Relaxed crystal structures

AgCuIn2S4 (I-4), relaxed in HSE06:
{"group": "I-4", "cell": {"a": 5.702, "c": 11.37}, "sites": [["Ag", "2a", 0, 0, 0], ["Cu", "2c", 0, 0.5, 0.25], ["In", "2b", 0, 0, 0.5], ["In", "2d", 0, 0.5, 0.75], ["S", "8g", 0.234, 0.2532, 0.3677]]}

AgInS2 (Pna21), relaxed in HSE06:
{"group": "Pna2_1", "cell": {"a": 7.072, "b": 8.331, "c": 6.751}, "sites": [["In", "4a", 0.0765, 0.126, 0], ["Ag", "4a", 0.0881, 0.624, 0.0034], ["S", "4a", 0.0709, 0.12, 0.3674], ["S", "4a", 0.0908, 0.6303, 0.3848]]}

LiInSe2 (Pna21), relaxed in HSE06:
{"group": "Pna2_1", "cell": {"a": 7.279, "b": 8.513, "c": 6.844}, "sites": [["In", "4a", 0.0787, 0.126, 0], ["Li", "4a", 0.0872, 0.6232, -0.0032], ["Se", "4a", 0.0793, 0.1286, 0.3798], ["Se", "4a", 0.0852, 0.6233, 0.3727]]}

NaInSe2 (R-3m), relaxed in HSE06:
{"group": "R-3m", "cell": {"a": 3.995, "c": 20.949}, "sites": [["Na", "3a", 0, 0, 0], ["In", "3b", 0, 0, 0.5], ["Se", "6c", 0, 0, 0.2397]]}

KInTe2 (I4/mcm), relaxed in HSE06:
{"group": "I4/mcm", "cell": {"a": 8.757, "c": 7.39}, "sites": [["K", "4a", 0, 0, 0.25], ["In", "4b", 0, 0.5, 0.25], ["Te", "8h", 0.1724, 0.6724, 0]]}

Ag2InGaS4 (I-4), relaxed in HSE06:
{"group": "I-4", "cell": {"a": 5.838, "c": 10.923}, "sites": [["Ag", "2a", 0, 0, 0], ["Ag", "2c", 0, 0.5, 0.25], ["In", "2b", 0, 0, 0.5], ["Ga", "2d", 0, 0.5, 0.75], ["S", "8g", 0.2645, 0.2221, 0.3687]]}

AgZn2InS4 (Pmn21), relaxed in HSE06:
{"group": "Pmn2_1", "cell": {"a": 7.935, "b": 6.881, "c": 6.521}, "sites": [["Zn", "4b", 0.2499, 0.3382, 0], ["Ag", "2a", 0, 0.8378, 0.0092], ["In", "2a", 0, 0.1743, 0.5005], ["S", "2a", 0, 0.1899, 0.8805], ["S", "2a", 0, 0.828, 0.3992], ["S", "4b", 0.2466, 0.3468, 0.3616]]}

CuZn2InS4 (Pmn21), relaxed in HSE06:
{"group": "Pmn2_1", "cell": {"a": 7.754, "b": 6.725, "c": 6.367}, "sites": [["Zn", "4b", 0.2494, 0.3363, 0], ["Cu", "2a", 0, 0.8336, 0.0039], ["In", "2a", 0, 0.1666, 0.5003], ["S", "2a", 0, 0.1653, 0.8896], ["S", "2a", 0, 0.8211, 0.3698], ["S", "4b", 0.2607, 0.3368, 0.3701]]}

CuZn2InS4 (I-42m), relaxed in HSE06:
{"group": "I-42m", "cell": {"a": 5.486, "c": 11.026}, "sites": [["Cu", "2a", 0, 0, 0], ["In", "2b", 0, 0, 0.5], ["Zn", "4d", 0, 0.5, 0.25], ["S", "8i", 0.2394, 0.2394, 0.1286]]}

CuZn2InS4 (P-4m2), relaxed in HSE06:
{"group": "P-4m2", "cell": {"a": 3.948, "c": 10.863}, "sites": [["Cu", "1a", 0, 0, 0], ["In", "1d", 0, 0, 0.5], ["Zn", "2f", 0.5, 0.5, 0.2172], ["S", "2g", 0, 0.5, 0.1179], ["S", "2g", 0, 0.5, 0.637]]}

NaInS2 (R-3m), relaxed in HSE06:
{"group": "R-3m", "cell": {"a": 3.817, "c": 19.942}, "sites": [["Na", "3a", 0, 0, 0], ["In", "3b", 0, 0, 0.5], ["S", "6c", 0, 0, 0.2395]]}
